Relaxed structures: amorphous SiO2/HfO2 with an oxide layer of 75% Dy and 25% Te

Each slab has the added oxide between SiO2 below and HfO2 above. Learned potentials melted, quenched and relaxed it. DFT then relaxed only its middle, for up to 12 steps.

A slab (Dy6Hf24O109Si24Te2), relaxed in r2SCAN:
165
Lattice="10.5 0 0 0 10.5 0 0 0 29" pbc="T T F"
O 7.592 0.254 5.031
O 5.003 0.852 5.021
O 8.409 8.034 5.036
O 2.281 0.068 5.307
O 10.147 10.115 5.257
O 7.334 5.437 5.408
O 4.732 4.597 5.471
O 6.743 2.852 5.576
Si 8.635 9.6 5.558
Si 6.46 1.243 5.691
O 2.041 4.934 5.744
Si 3.574 0.929 5.819
O 3.147 2.494 5.774
O 9.927 5.965 5.841
Si 8.407 6.592 5.866
Si 6.264 4.363 6.026
Si 3.355 4.049 6.159
Si 0.918 10.482 6.205
Si 0.693 5.272 6.612
O 0.814 1.424 6.928
O 8.428 9.501 7.167
O 3.861 0.274 7.295
O 6.341 0.931 7.283
O 0.218 3.897 7.277
O 7.872 6.981 7.358
O 0.94 9.397 7.409
O 5.873 8.886 7.474
O 6.105 4.55 7.658
O 3.555 4.084 7.785
O 1.153 6.205 7.84
Si 7.405 8.448 7.863
Si 5.293 10.36 7.936
Si 0.314 2.493 8.018
O 9.287 2.164 8.411
Si 4.897 4.13 8.698
Si 0.929 9.592 9.029
Si 1.215 6.592 9.428
O 10.109 10.382 9.448
O 7.62 0.312 9.503
Si 9.011 1.04 9.531
O 0.96 2.737 9.503
O 5.257 2.753 9.499
O 7.296 8.299 9.459
O 5.174 10.165 9.536
O 0.821 8.132 9.628
O 2.134 10.428 9.737
O 4.968 5.303 9.868
O 2.709 6.454 10.013
O 0.149 5.819 10.351
Si 6.545 10.055 10.441
O 9.24 1.9 10.871
Si 5.165 2.103 11.004
Si 0.204 2.599 10.982
Si 3.773 5.737 11.004
Dy 6.748 6.883 11.044
O 3.662 1.578 11.146
Si 2.373 0.613 11.196
O 6.221 0.922 11.418
O 1.172 1.572 11.74
O 3.122 4.488 11.742
O 6.777 8.998 11.654
Si 10.036 5.448 11.819
O 8.451 5.801 11.799
O 10.407 3.86 11.908
O 4.641 6.736 11.975
O 5.468 3.233 12.146
O 2.457 10.029 12.369
O 0.294 6.04 13.128
O 8.816 0.852 13.393
Te 7.037 3.337 13.543
O 4.71 9.89 13.507
Dy 6.818 10.17 13.524
Dy 3.622 3.629 13.624
Si 3.216 10.425 13.822
O 3.085 1.519 14.108
O 5.81 4.637 14.21
Dy 4.188 7.699 14.226
Te 10.341 0.328 14.262
O 6.137 1.824 14.264
O 2.626 5.583 14.416
O 9.723 9.025 14.514
Si 0.99 5.662 14.591
O 6.333 8.213 14.572
O 2.718 9.239 14.814
O 0.404 4.311 15.278
O 7.768 3.375 15.484
O 0.524 6.898 15.57
O 7.419 10.409 15.657
Si 9.949 8.059 15.865
O 9.943 1.109 15.958
O 8.441 7.49 16.201
Hf 6.524 1.59 16.327
Dy 6.49 5.137 16.337
O 4.989 6.936 16.371
Hf 6.801 8.671 16.457
O 5.247 3.333 16.677
Dy 9.653 3.388 16.765
O 5.309 0.123 16.987
O 0.051 9.063 16.989
O 7.938 1.721 17.822
O 8.217 4.923 17.767
Hf 9.756 0.161 17.877
O 8.109 9.454 17.997
O 3.029 5.37 18.11
O 2.983 1.921 18.224
O 0.094 2.011 18.225
Hf 4.301 7.056 18.28
O 3.373 8.911 18.332
Hf 4.167 3.63 18.397
O 6.106 7.943 18.489
Hf 4.335 0.333 18.717
O 5.632 5.263 18.727
O 5.434 2.226 19.125
O 0.672 10.394 19.379
O 0.812 7.157 19.517
Hf 1.501 1.982 19.642
Hf 7.502 5.32 19.552
O 0.684 3.862 19.73
Hf 1.858 8.814 19.743
Hf 7.359 8.923 19.739
Hf 7.243 1.708 19.768
Hf 1.792 5.448 19.79
O 5.956 10.414 19.84
O 8.53 0.159 20.209
O 8.099 3.538 20.213
O 3.209 3.673 20.222
O 3.342 7.072 20.21
O 8.228 7.085 20.192
O 3.045 0.153 20.279
O 1.956 1.86 21.863
O 7.205 1.863 21.874
O 1.953 5.364 21.867
O 7.2 5.366 21.88
O 1.951 8.855 21.863
O 7.199 8.859 21.876
O 4.485 1.859 22.064
O 9.732 1.861 22.068
O 4.483 5.36 22.061
O 9.729 5.361 22.068
O 4.48 8.857 22.069
O 9.728 8.857 22.072
Hf 3.371 0.108 22.346
Hf 3.369 3.609 22.346
Hf 3.366 7.107 22.349
Hf 8.619 0.109 22.358
Hf 8.617 3.61 22.36
Hf 8.613 7.109 22.362
Hf 0.709 1.857 23.451
Hf 5.954 1.858 23.457
Hf 0.704 5.358 23.453
Hf 5.949 5.358 23.461
Hf 0.708 8.855 23.453
Hf 5.953 8.857 23.461
O 2.002 0.106 23.817
O 7.249 0.111 23.829
O 2.002 3.605 23.82
O 7.249 3.606 23.835
O 2.002 7.111 23.827
O 7.249 7.113 23.84
O 4.807 0.11 23.88
O 10.062 0.109 23.88
O 4.806 3.611 23.877
O 10.061 3.611 23.882
O 4.806 7.105 23.88
O 10.06 7.106 23.884

A slab (Dy6Hf24O109Si24Te2), relaxed in r2SCAN:
165
Lattice="10.5 0 0 0 10.5 0 0 0 29" pbc="T T F"
O 1.678 7.81 5.142
O 2.26 10.498 5.375
O 1.025 2.388 5.585
O 1.518 5.007 5.64
O 9.948 6.637 5.607
O 4.038 8.484 5.794
O 7.526 5.428 5.913
Si 1.042 6.544 5.924
Si 2.509 8.99 5.9
O 3.497 2.172 6.24
Si 2.102 1.363 6.25
O 5.747 3.474 6.315
O 9.637 4.157 6.333
O 5.216 6.1 6.275
O 5.687 0.768 6.4
Si 0.705 3.779 6.36
Si 9.001 5.64 6.462
Si 6.244 4.941 6.761
Si 4.938 7.596 6.803
Si 4.978 2.168 6.855
O 6.199 8.6 7.075
O 1.365 6.654 7.523
O 2.074 9.091 7.453
Si 6.011 10.142 7.541
O 1.629 1.094 7.799
O 0.963 3.523 7.962
O 8.922 6.267 7.954
O 7.383 0.137 8.209
O 4.189 7.248 8.171
O 9.574 1.588 8.258
O 6.573 4.87 8.368
Si 1.471 7.997 8.448
O 4.911 2.234 8.498
Si 0.591 2.062 8.602
O 4.709 10.22 8.567
O 10.448 8.305 8.875
Si 8.236 1.189 9.077
Si 9.296 7.232 9.191
O 7.433 2.537 9.362
Si 4.591 1.076 9.597
Si 3.707 6.618 9.572
Si 6.803 3.974 9.713
O 3.366 5.007 9.679
O 2.294 7.467 9.78
O 8.125 8.164 9.799
O 8.696 0.304 10.313
O 0.573 2.086 10.258
O 3.474 2.066 10.33
O 9.934 6.344 10.378
O 5.48 3.797 10.604
O 7.867 4.791 10.574
Si 3.865 3.671 10.669
O 5.545 0.59 10.81
O 4.665 6.989 10.818
Si 8.549 9.32 10.896
Si 9.147 5.311 11.353
O 10.412 4.255 11.459
O 9.999 9.003 11.514
Si 10.33 2.597 11.65
O 7.306 9.36 11.909
O 8.841 2.236 12.082
O 3.2 4.04 12.051
Dy 1.825 5.652 12.109
Si 5.958 10.217 12.122
Si 4.689 7.46 12.389
O 4.832 9.082 12.451
O 8.781 5.899 12.774
O 0.726 2.421 13.015
Si 0.17 8.726 12.965
O 5.986 6.798 13.136
O 3.319 7.002 13.102
O 0.51 7.119 13.121
O 1.553 9.447 13.318
O 6.166 0.652 13.412
O 6.548 4.098 13.645
Dy 7.665 2.282 13.967
O 9.46 8.975 14.007
O 1.067 4.848 14.07
Si 0.446 3.352 14.346
Hf 9.804 5.975 14.478
O 9.401 3.823 14.591
Te 6.063 5.568 14.618
Te 2.41 0.928 14.817
Dy 2.459 8.179 14.973
O 3.692 10.022 15.14
O 7.792 6.051 15.306
Dy 5.956 10.081 15.407
O 8.261 0.755 15.521
O 0.997 2.576 15.619
O 0.449 7.241 15.756
O 1.027 10.435 15.83
O 3.522 2.012 15.933
O 4.523 7.579 15.878
Hf 9.337 9.567 15.892
O 7.518 8.709 16.104
O 6.198 2.01 16.154
Dy 7.816 6.93 17.494
O 2.399 8.331 17.451
O 5.906 0.063 17.577
Dy 0.654 1.633 17.647
Hf 7.657 1.551 17.558
O 9.671 5.675 17.573
O 2.444 5.757 17.621
O 9.627 8.334 17.583
O 9.395 0.298 17.668
Hf 4.517 1.731 17.666
O 5.828 5.836 17.665
Hf 4.077 7.001 17.68
O 2.675 0.709 17.913
O 9.045 2.925 17.935
Hf 0.752 7.094 17.856
O 6.328 2.694 18.635
O 3.961 3.428 18.598
O 0.914 3.321 19.007
O 4.411 8.458 19.034
Hf 9.616 4.429 19.116
Hf 2.533 9.694 19.149
Hf 2.446 4.545 19.247
Hf 5.843 4.519 19.199
O 7.633 8.384 19.216
Hf 6.056 9.623 19.336
Hf 9.5 9.553 19.262
O 0.794 8.449 19.422
O 7.727 0.485 19.625
O 7.741 5.34 19.554
O 0.692 0.431 19.657
O 4.362 0.496 19.709
O 4.193 5.742 19.724
O 0.721 5.789 19.671
O 2.489 4.553 21.341
O 5.991 4.553 21.343
O 9.491 4.554 21.345
O 2.49 9.803 21.33
O 5.988 9.805 21.331
O 9.491 9.808 21.329
O 2.49 1.829 21.525
O 5.99 1.83 21.529
O 9.49 1.834 21.526
O 2.49 7.077 21.536
O 5.991 7.077 21.534
O 9.491 7.08 21.525
Hf 0.739 0.715 21.812
Hf 4.239 0.713 21.811
Hf 7.74 0.716 21.811
Hf 0.739 5.962 21.825
Hf 4.24 5.963 21.826
Hf 7.741 5.962 21.827
Hf 2.49 3.295 22.921
Hf 5.99 3.295 22.923
Hf 9.49 3.296 22.924
Hf 2.49 8.551 22.917
Hf 5.991 8.552 22.917
Hf 9.491 8.55 22.912
O 0.74 2.146 23.343
O 4.238 2.147 23.341
O 7.74 2.146 23.345
O 0.741 4.589 23.297
O 4.239 4.588 23.296
O 7.739 4.588 23.299
O 0.736 7.401 23.347
O 4.241 7.402 23.35
O 7.744 7.402 23.347
O 0.739 9.841 23.283
O 4.238 9.842 23.284
O 7.737 9.841 23.28

A slab (Dy6Hf24O109Si24Te2), relaxed in r2SCAN:
165
Lattice="10.5 0 0 0 10.5 0 0 0 30" pbc="T T F"
O 5.72 2.302 5.546
O 0.426 2.668 5.481
O 3.056 2.138 5.603
O 8.345 2.953 5.633
O 6.562 4.777 6.111
Si 6.883 3.196 6.241
Si 9.728 3.36 6.341
Si 4.426 1.811 6.394
Si 1.737 2.535 6.436
O 4.343 6.039 6.436
O 10.031 4.957 6.466
O 3.531 8.483 6.514
O 1.696 6.511 6.614
O 4.562 0.267 6.77
Si 3.181 6.99 7.016
O 1.871 3.975 7.205
Si 5.746 5.693 7.16
Si 0.891 5.282 7.306
O 1.403 1.349 7.513
O 6.633 6.939 7.648
Si 4.098 9.515 7.637
O 4.299 2.592 7.817
O 6.863 2.815 7.836
O 9.836 2.84 7.895
O 9.449 0.381 8.37
Si 0.095 1.511 8.468
O 5.412 4.876 8.521
O 5.341 8.984 8.526
Si 5.512 3.273 8.636
O 3.284 7.019 8.65
O 7.892 8.933 8.698
O 0.522 5.616 8.845
O 2.936 9.624 8.788
Si 6.588 8.017 8.852
Si 8.384 10.282 9.436
O 7.102 0.721 9.707
Si 2.861 8.253 9.667
O 0.625 1.701 9.988
O 1.335 7.909 10.047
O 5.374 2.62 10.074
Si 0.591 6.48 10.191
O 6.41 7.342 10.329
Si 6.142 1.393 10.81
O 9.617 6.877 10.755
O 9.025 10.099 10.914
O 3.785 8.465 10.986
O 2.537 0.148 11.114
Si 1.452 1.29 11.315
O 1.311 5.575 11.319
O 5.151 0.286 11.438
O 6.675 5.04 11.615
Si 6.535 6.662 11.801
Si 3.812 9.892 11.809
O 6.973 2.248 11.925
O 2.275 2.575 11.867
Si 9.415 7.287 12.323
O 0.36 0.789 12.41
Si 9.651 10.213 12.405
Si 6.378 3.679 12.503
O 7.824 7.354 12.535
O 4.755 3.461 12.567
O 10.12 8.694 12.739
Te 0.574 4.544 12.823
O 5.39 6.972 12.925
Si 3.256 3.182 13.015
O 2.563 4.679 13.227
O 10.015 6.076 13.254
O 3.637 9.76 13.379
O 8.644 0.234 13.567
O 7.019 3.813 13.94
O 3.113 2.414 14.409
Si 5.354 7.266 14.543
O 0.714 4.42 14.726
Te 7.578 0.91 15.02
O 3.811 7.144 15.065
O 5.83 8.748 15.096
Dy 2.777 5.19 15.444
O 6.408 6.345 15.391
Dy 3.646 9.552 15.476
O 9.489 7.595 15.634
O 8.477 2.406 15.743
Dy 6.864 4.288 15.966
O 4.667 3.978 16.18
O 4.89 0.712 16.284
O 8.318 10.274 16.302
O 2.12 0.545 16.433
Hf 3.51 2.2 16.404
Dy 7.527 8.109 16.444
Dy 10.397 3.292 16.552
Si 10.096 6.536 16.627
O 9.043 5.189 16.657
O 1.164 6.107 16.762
O 2.023 3.622 16.933
O 10.374 1.603 18.144
O 9.777 7.039 18.175
O 3.339 9.298 18.233
O 7.129 1.435 18.342
O 3.602 6.516 18.301
O 6.933 6.659 18.299
Hf 1.727 0.184 18.448
O 3.466 1.506 18.37
O 6.972 4.138 18.388
O 7.136 9.258 18.358
Dy 5.295 0.181 18.521
O 0.011 9.535 18.452
O 10.438 4.292 18.6
Hf 1.948 5.184 18.628
Hf 8.754 0.233 18.65
O 3.681 4.108 18.786
Hf 5.247 5.409 18.907
Hf 8.62 5.413 18.893
O 1.558 6.82 19.782
Hf 3.421 8.019 19.834
Hf 10.442 8.102 19.922
Hf 0.004 2.728 19.994
Hf 6.999 2.689 19.971
Hf 6.949 8.025 19.991
O 1.665 1.533 20.061
Hf 3.494 2.629 20.077
O 5.271 1.626 20.202
O 8.81 1.561 20.215
O 5.216 6.837 20.262
O 8.663 6.831 20.326
O 5.199 9.305 20.333
O 1.732 4.074 20.42
O 8.682 4.085 20.439
O 1.76 9.311 20.368
O 8.712 9.409 20.36
O 5.425 4.143 20.497
O 3.488 2.955 22.093
O 6.995 2.953 22.096
O 10.485 2.955 22.096
O 3.486 8.208 22.086
O 6.99 8.202 22.088
O 10.485 8.207 22.085
O 3.489 0.234 22.282
O 6.988 0.23 22.277
O 10.485 0.234 22.279
O 3.485 5.48 22.289
O 6.988 5.48 22.288
O 10.483 5.481 22.288
Hf 1.733 4.366 22.578
Hf 5.236 4.368 22.58
Hf 8.735 4.363 22.583
Hf 1.735 9.619 22.566
Hf 5.237 9.617 22.569
Hf 8.736 9.613 22.566
Hf 3.488 1.702 23.674
Hf 6.989 1.696 23.675
Hf 10.485 1.698 23.675
Hf 3.483 6.956 23.672
Hf 6.986 6.953 23.674
Hf 10.484 6.955 23.672
O 1.738 2.993 24.049
O 5.235 2.994 24.049
O 1.732 8.247 24.038
O 5.232 8.248 24.044
O 8.736 8.245 24.044
O 8.735 0.547 24.096
O 1.736 0.552 24.094
O 5.24 0.552 24.098
O 8.737 2.99 24.058
O 1.733 5.806 24.102
O 5.235 5.808 24.102
O 8.733 5.804 24.105

A slab (Dy6Hf24O109Si24Te2), relaxed in r2SCAN:
165
Lattice="10.5 0 0 0 10.5 0 0 0 30" pbc="T T F"
O 8.34 2.939 5.388
O 9.342 5.638 5.627
O 2.795 9.296 5.818
O 4.373 0.968 5.976
O 0.444 3.66 5.986
O 0.24 7.899 5.951
Si 9.357 4.074 6.074
O 2.63 5.498 6.092
O 7.881 7.636 6.348
O 5.598 9.187 6.398
O 5.832 3.13 6.516
Si 9.432 7.019 6.495
Si 4.148 9.952 6.523
O 2.979 3.093 6.593
Si 1.805 4.212 6.718
O 5.072 6.774 6.685
Si 1.552 8.604 6.691
Si 4.413 2.364 6.824
Si 7.42 2.819 6.796
Si 6.339 7.835 6.962
Si 3.541 6.37 7.14
O 8.438 3.956 7.472
O 2.469 7.542 7.555
O 0.802 9.751 7.554
O 7.462 1.465 7.729
O 9.897 6.681 8.035
O 3.784 10.035 8.116
O 1.189 4.68 8.174
O 4.423 2.023 8.412
O 3.766 5.393 8.415
O 6.7 7.83 8.54
Si 0.62 0.262 8.793
O 9.77 1.144 8.78
O 1.883 1.278 8.794
Si 3.447 0.871 8.977
Si 0.252 5.694 9.035
Si 8.202 1.289 9.184
O 6.232 5.267 9.505
Si 4.605 5.422 9.784
Si 6.457 6.911 9.863
O 7.757 2.641 10.002
O 9.883 4.688 9.968
O 1.069 6.601 10.138
O 0.655 9.868 10.131
O 7.876 0.121 10.283
O 4.834 6.967 10.33
O 3.795 0.482 10.484
O 3.891 4.324 10.74
O 7.574 7.208 10.925
Si 7.374 3.005 11.528
Si 9.867 4.462 11.556
Si 0.996 6.83 11.748
Si 0.619 9.859 11.733
Si 8.149 0.226 11.906
O 5.87 3.307 11.951
O 8.264 4.313 11.975
Si 3.451 0.557 12.051
Si 4.277 3.56 12.123
O 0.634 8.321 12.205
O 1.904 0.136 12.336
O 0.231 3.355 12.272
O 10.182 5.939 12.277
O 9.71 10.458 12.263
O 7.872 1.75 12.425
O 3.597 2.124 12.439
O 2.363 6.411 12.472
O 7.164 9.786 12.735
O 4.499 10.093 12.811
Dy 7.735 6.472 12.934
O 5.866 7.655 13.284
O 3.835 4.472 13.363
Si 5.773 9.265 13.428
Si 2.923 5.735 13.861
O 6.509 5.014 14.174
Dy 0.441 3.511 14.451
O 1.613 5.248 14.696
O 3.772 6.63 14.885
O 8.13 7.064 14.948
O 5.713 9.463 15.035
O 8.996 4.218 15.408
Te 7.116 3.854 15.481
Dy 5.902 7.151 15.513
O 2.21 9.972 15.645
O 1.682 2.441 15.69
Te 0.406 9.563 16.008
O 0.99 7.731 16.152
Dy 9.613 6.464 16.4
Dy 4.101 10.053 16.49
O 6.675 5.074 16.827
O 3.895 4.548 16.917
Dy 2.723 6.458 16.938
O 9.335 8.501 17.044
O 4.513 7.992 17.095
Hf 2.712 2.987 17.224
O 4.14 1.614 17.265
O 0.842 5.251 17.499
O 0.479 10.399 17.759
O 1.139 2.732 18.594
Hf 5.272 4.852 18.585
O 6.243 2.893 18.688
O 6.392 6.659 18.685
O 3.521 9.954 18.733
O 9.073 3.035 18.817
O 9.247 6.436 18.796
O 5.988 10.06 18.86
O 3.858 6.283 18.95
Hf 9.868 8.475 18.982
O 8.777 10.197 19.049
Hf 10.104 1.271 19.125
Hf 4.965 1.328 19.211
Hf 10.386 4.627 19.166
Hf 4.891 8.095 19.196
O 3.718 3.313 19.308
O 1.157 8.487 19.672
Hf 7.556 3.046 20.337
Hf 7.613 6.487 20.338
O 1.09 0.987 20.434
O 6.341 4.785 20.42
Hf 2.426 9.809 20.383
Hf 2.181 2.767 20.459
Hf 7.348 10.017 20.453
O 1.197 4.474 20.56
O 6.41 8.203 20.636
O 6.398 1.335 20.701
O 3.662 1.187 20.823
O 8.958 1.417 20.846
O 8.901 4.763 20.789
O 8.898 8.236 20.771
O 3.782 8.422 20.874
O 2.538 3.015 22.511
O 7.789 3.015 22.501
O 2.539 6.514 22.512
O 7.79 6.514 22.501
O 2.538 10.017 22.512
O 7.788 10.016 22.501
O 5.064 3.01 22.706
O 10.316 3.012 22.701
O 5.064 6.51 22.704
O 10.317 6.512 22.699
O 5.063 10.01 22.706
O 10.315 10.01 22.702
Hf 3.95 1.261 22.998
Hf 9.203 1.261 22.986
Hf 3.95 4.76 22.997
Hf 9.203 4.761 22.985
Hf 3.952 8.26 22.996
Hf 9.203 8.26 22.985
Hf 1.285 3.01 24.094
Hf 6.54 3.01 24.088
Hf 1.285 6.51 24.093
Hf 6.539 6.509 24.087
Hf 1.286 10.01 24.094
Hf 6.54 10.009 24.088
O 0.139 1.261 24.514
O 2.58 1.264 24.47
O 5.393 1.26 24.519
O 7.833 1.263 24.458
O 0.138 4.762 24.515
O 2.58 4.761 24.469
O 5.392 4.76 24.519
O 7.832 4.763 24.456
O 0.138 8.259 24.516
O 2.58 8.263 24.468
O 5.392 8.259 24.519
O 7.832 8.262 24.455

A slab (Dy6Hf24O109Si24Te2), relaxed in r2SCAN:
165
Lattice="10.5 0 0 0 10.5 0 0 0 29" pbc="T T F"
O 6.88 1.986 5.187
O 9.453 3.037 5.177
O 0.9 5.006 5.281
O 8.8 5.603 5.402
O 7.811 8.13 5.423
O 8.746 0.333 5.56
O 3.539 5.602 5.579
O 6.226 5.941 5.681
O 4.389 0.881 5.84
Si 8.409 1.913 5.763
Si 9.922 4.499 5.797
O 1.839 7.519 5.791
O 4.967 3.49 5.886
Si 2.026 5.938 6.044
Si 7.684 6.596 6.024
Si 5.539 1.998 6.11
O 10.185 8.838 6.11
O 2.057 10.131 6.092
Si 4.941 5.082 6.197
Si 8.664 9.329 6.171
Si 1.22 8.806 6.534
Si 3.386 0.126 6.881
O 8.416 2.32 7.334
O 10.035 4.465 7.426
O 1.813 5.718 7.645
O 7.998 6.759 7.638
O 3.985 9.291 7.567
O 5.978 1.661 7.656
O 8.048 9.364 7.691
O 4.933 5.23 7.8
O 3.024 1.074 8.125
O 1.68 3.224 8.223
O 1.264 8.725 8.155
Si 0.859 4.606 8.34
O 5.887 7.891 8.35
Si 7.259 2.281 8.45
Si 7.469 8.053 8.49
Si 4.512 8.521 8.868
Si 2.791 2.373 9.028
O 6.758 3.702 9.035
Si 5.277 4.365 9.117
O 4.142 3.219 9.286
O 10.016 10.265 9.428
O 3.611 7.322 9.477
O 7.797 1.328 9.649
Si 0.559 8.999 9.583
O 0.715 5.037 9.894
O 10.242 7.675 10.087
O 7.763 8.071 10.057
O 4.848 9.547 10.104
Si 9.156 0.787 10.336
O 5.246 5.386 10.372
O 2.227 1.991 10.505
O 10.072 2.1 10.659
O 1.661 9.34 10.671
Si 4.122 6.478 10.766
Si 8.9 7.262 10.919
O 8.572 5.727 11.127
Si 1.324 5.277 11.386
O 2.896 5.606 11.355
Si 0.959 2.211 11.486
Si 5.043 9.204 11.672
O 8.858 0.062 11.761
O 4.777 7.565 11.812
O 1.022 3.763 12.072
O 6.522 9.524 12.255
O 0.508 6.17 12.428
O 8.786 8.002 12.41
Si 8.102 9.448 12.66
Dy 1.931 9.706 12.668
O 4.127 10.102 12.656
O 1.023 1.23 12.753
Dy 9.334 4.69 12.821
O 6.143 2.157 13.175
O 8.924 2.589 13.411
O 2.587 7.659 13.359
Si 7.407 2.721 13.986
Te 3.126 2.481 14.129
O 0.329 9.402 14.17
O 8.076 9.882 14.217
Dy 5.834 0.295 14.364
O 7.232 4.324 14.444
Te 3.948 7.483 14.646
O 9.77 5.513 14.736
Dy 9.945 0.743 14.76
O 3.818 4.137 14.758
Dy 0.519 7.334 14.764
O 5.338 8.688 14.763
O 1.591 2.199 15.231
O 4.062 1.32 15.262
O 7.435 1.75 15.284
O 2.652 8.446 15.645
Hf 5.537 4.816 15.667
O 6.793 6.359 16.175
Hf 8.566 5.405 16.276
O 9.292 7.382 16.502
O 8.935 0.246 16.837
O 8.893 3.413 16.881
O 4.343 5.788 16.947
O 1.159 6.691 16.913
Dy 7.649 8.768 16.935
O 1.017 0.07 16.975
O 6.335 0.164 16.956
O 6.192 3.529 16.962
Hf 2.107 1.87 17.296
Hf 7.588 1.855 17.325
O 1.056 3.7 17.3
O 4.563 8.725 17.532
O 3.517 3.239 17.646
Hf 2.532 9.005 17.584
Hf 2.418 5.254 17.815
O 3.343 0.373 18.148
O 9.115 5.472 18.291
Hf 10.287 7.13 18.462
Hf 10.129 0.056 18.574
Hf 10.073 3.612 18.625
O 2.919 7.287 18.554
O 9.04 8.799 18.632
Hf 5.233 10.389 18.595
Hf 4.89 6.96 18.71
Hf 5.106 3.761 18.76
O 8.949 1.811 18.876
O 1.011 1.794 19.044
O 6.125 1.832 19.026
O 6.27 5.379 19.118
O 6.317 8.696 19.134
O 1.027 8.909 19.054
O 0.932 5.346 19.214
O 3.744 5.173 19.331
O 10.325 0.048 20.791
O 5.076 0.051 20.794
O 5.075 3.548 20.795
O 10.324 3.543 20.786
O 5.075 7.048 20.794
O 10.322 7.047 20.787
O 2.355 0.047 20.985
O 7.605 0.053 20.989
O 2.355 3.55 20.982
O 7.603 3.55 20.988
O 2.354 7.048 20.986
O 7.604 7.051 20.994
Hf 1.24 1.798 21.267
Hf 6.489 1.801 21.278
Hf 1.242 5.296 21.268
Hf 6.492 5.3 21.279
Hf 1.242 8.798 21.27
Hf 6.493 8.802 21.277
Hf 3.828 0.048 22.377
Hf 9.079 0.05 22.377
Hf 3.825 3.548 22.377
Hf 9.08 3.548 22.375
Hf 3.828 7.047 22.378
Hf 9.082 7.048 22.378
O 10.377 1.799 22.747
O 10.378 5.296 22.743
O 5.126 8.797 22.75
O 10.378 8.793 22.746
O 2.683 1.8 22.793
O 5.125 1.798 22.754
O 7.934 1.801 22.802
O 2.683 5.298 22.799
O 5.126 5.299 22.753
O 7.936 5.299 22.804
O 2.683 8.799 22.8
O 7.936 8.804 22.804
